Relaxed crystal structures

LuTaO4 (P2/c), relaxed in r2SCAN:
{"group": "P2/c", "cell": {"a": 5.054, "b": 5.428, "c": 5.232, "beta": 96.05}, "sites": [["Lu", "2e", 0, 0.7691, 0.25], ["Ta", "2f", 0.5, 0.3033, 0.25], ["O", "4g", 0.2476, 0.0833, 0.0951], ["O", "4g", 0.267, 0.4326, 0.4993]]}

LuTaO4 (C2/c), relaxed in r2SCAN:
{"group": "I2/a", "cell": {"a": 5.24, "b": 10.832, "c": 5.025, "beta": 95.3}, "sites": [["Lu", "4e", 0.25, 0.6186, 0], ["Ta", "4e", 0.25, 0.1468, 0], ["O", "8f", 0.0891, 0.4612, 0.2496], ["O", "8f", -0.004, 0.7184, 0.2785]]}

CmTaO4 (C2/c), relaxed in r2SCAN:
{"group": "I2/a", "cell": {"a": 5.489, "b": 11.247, "c": 5.119, "beta": 95.48}, "sites": [["Cm", "4e", 0.25, 0.618, 0], ["Ta", "4e", 0.25, 0.1504, 0], ["O", "8f", 0.0986, 0.4567, 0.2591], ["O", "8f", -0.0141, 0.7183, 0.2837]]}

CmTaO4 (P2/c), relaxed in r2SCAN:
{"group": "P2/c", "cell": {"a": 5.229, "b": 5.59, "c": 5.41, "beta": 96.72}, "sites": [["Cm", "2e", 0, 0.766, 0.25], ["Ta", "2f", 0.5, 0.3125, 0.25], ["O", "4g", 0.2557, 0.0927, 0.1097], ["O", "4g", 0.2751, 0.4367, 0.4929]]}

LuHfTaO6 (Pc), relaxed in r2SCAN:
{"group": "Pc", "cell": {"a": 8.111, "b": 5.392, "c": 5.148, "beta": 110.77}, "sites": [["Lu", "2a", 0, 0.7511, 0.25], ["Ta", "2a", 0.3376, 0.3019, 0.3748], ["Hf", "2a", 0.6901, 0.7665, 0.5598], ["O", "2a", 0.1702, 0.0786, 0.1707], ["O", "2a", 0.1845, 0.4328, 0.569], ["O", "2a", 0.5178, 0.1237, 0.6455], ["O", "2a", 0.4715, 0.3789, 0.1247], ["O", "2a", 0.8322, 0.0297, 0.3953], ["O", "2a", 0.8197, 0.4775, 0.9014]]}

YbTaO4 (C2/c), relaxed in r2SCAN:
{"group": "I2/a", "cell": {"a": 5.254, "b": 10.815, "c": 5.037, "beta": 95.26}, "sites": [["Yb", "4e", 0.25, 0.6192, 0], ["Ta", "4e", 0.25, 0.1462, 0], ["O", "8f", 0.0886, 0.4624, 0.2515], ["O", "8f", -0.0052, 0.7193, 0.2799]]}

LuHfTaO6 (P-6), relaxed in r2SCAN:
{"group": "P-6", "cell": {"a": 5.644, "c": 3.18}, "sites": [["Ta", "1b", 0, 0, 0.5], ["Lu", "1c", "1/3", "2/3", 0], ["Hf", "1e", "2/3", "1/3", 0], ["O", "3j", 0.2487, 0.003, 0], ["O", "3k", 0.6143, 0.0193, 0.5]]}

LuThTaO6 (P-6), relaxed in r2SCAN:
{"group": "P-6", "cell": {"a": 5.87, "c": 3.303}, "sites": [["Ta", "1b", 0, 0, 0.5], ["Lu", "1c", "1/3", "2/3", 0], ["Th", "1e", "2/3", "1/3", 0], ["O", "3j", 0.2347, -0.0069, 0], ["O", "3k", 0.6122, -0.0091, 0.5]]}

LuHfTaO6 (P-1), relaxed in r2SCAN:
{"group": "P-1", "cell": {"a": 6.608, "b": 7.464, "c": 5.234, "alpha": 90.38, "beta": 65.11, "gamma": 112.23}, "sites": [["Ta", "2i", 0.7965, 0.1233, 0.3822], ["Lu", "2i", 0.4985, 0.2516, 1.0353], ["Hf", "2i", 0.1966, 0.3777, 0.6914], ["O", "2i", 0.226, 0.1305, 0.5013], ["O", "2i", 0.1133, 0.2037, 1.0635], ["O", "2i", 0.5516, -0.0181, 0.2361], ["O", "2i", 0.8757, 0.2809, 0.6516], ["O", "2i", 0.4557, 0.516, 0.2795], ["O", "2i", 0.7816, 0.354, 0.2008]]}

LuThTaO6 (P-1), relaxed in r2SCAN:
{"group": "P-1", "cell": {"a": 6.792, "b": 7.547, "c": 5.398, "alpha": 87.67, "beta": 64.81, "gamma": 108.42}, "sites": [["Ta", "2i", 0.7883, 0.1084, 0.3567], ["Lu", "2i", 0.4803, 0.2453, 1.029], ["Th", "2i", 0.1683, 0.399, 0.6839], ["O", "2i", 0.2243, 0.1299, 0.487], ["O", "2i", 0.101, 0.1801, 1.0721], ["O", "2i", 0.5453, -0.0235, 0.2429], ["O", "2i", 0.8489, 0.3031, 0.5677], ["O", "2i", 0.4838, 0.5164, 0.2541], ["O", "2i", 0.7942, 0.3324, 0.1068]]}

CmHfTaO6 (P-1), relaxed in r2SCAN:
{"group": "P-1", "cell": {"a": 6.833, "b": 7.602, "c": 5.422, "alpha": 90.09, "beta": 66.15, "gamma": 114.56}, "sites": [["Ta", "2i", 0.7962, 0.1336, 0.3818], ["Cm", "2i", 0.4979, 0.2488, 0.0415], ["Hf", "2i", 0.2047, 0.3679, 0.6799], ["O", "2i", 0.2239, 0.1216, 0.5164], ["O", "2i", 0.0991, 0.2145, 0.0681], ["O", "2i", 0.5488, 0.9855, 0.2489], ["O", "2i", 0.8853, 0.2701, 0.653], ["O", "2i", 0.4586, 0.5144, 0.2848], ["O", "2i", 0.7783, 0.364, 0.2328]]}
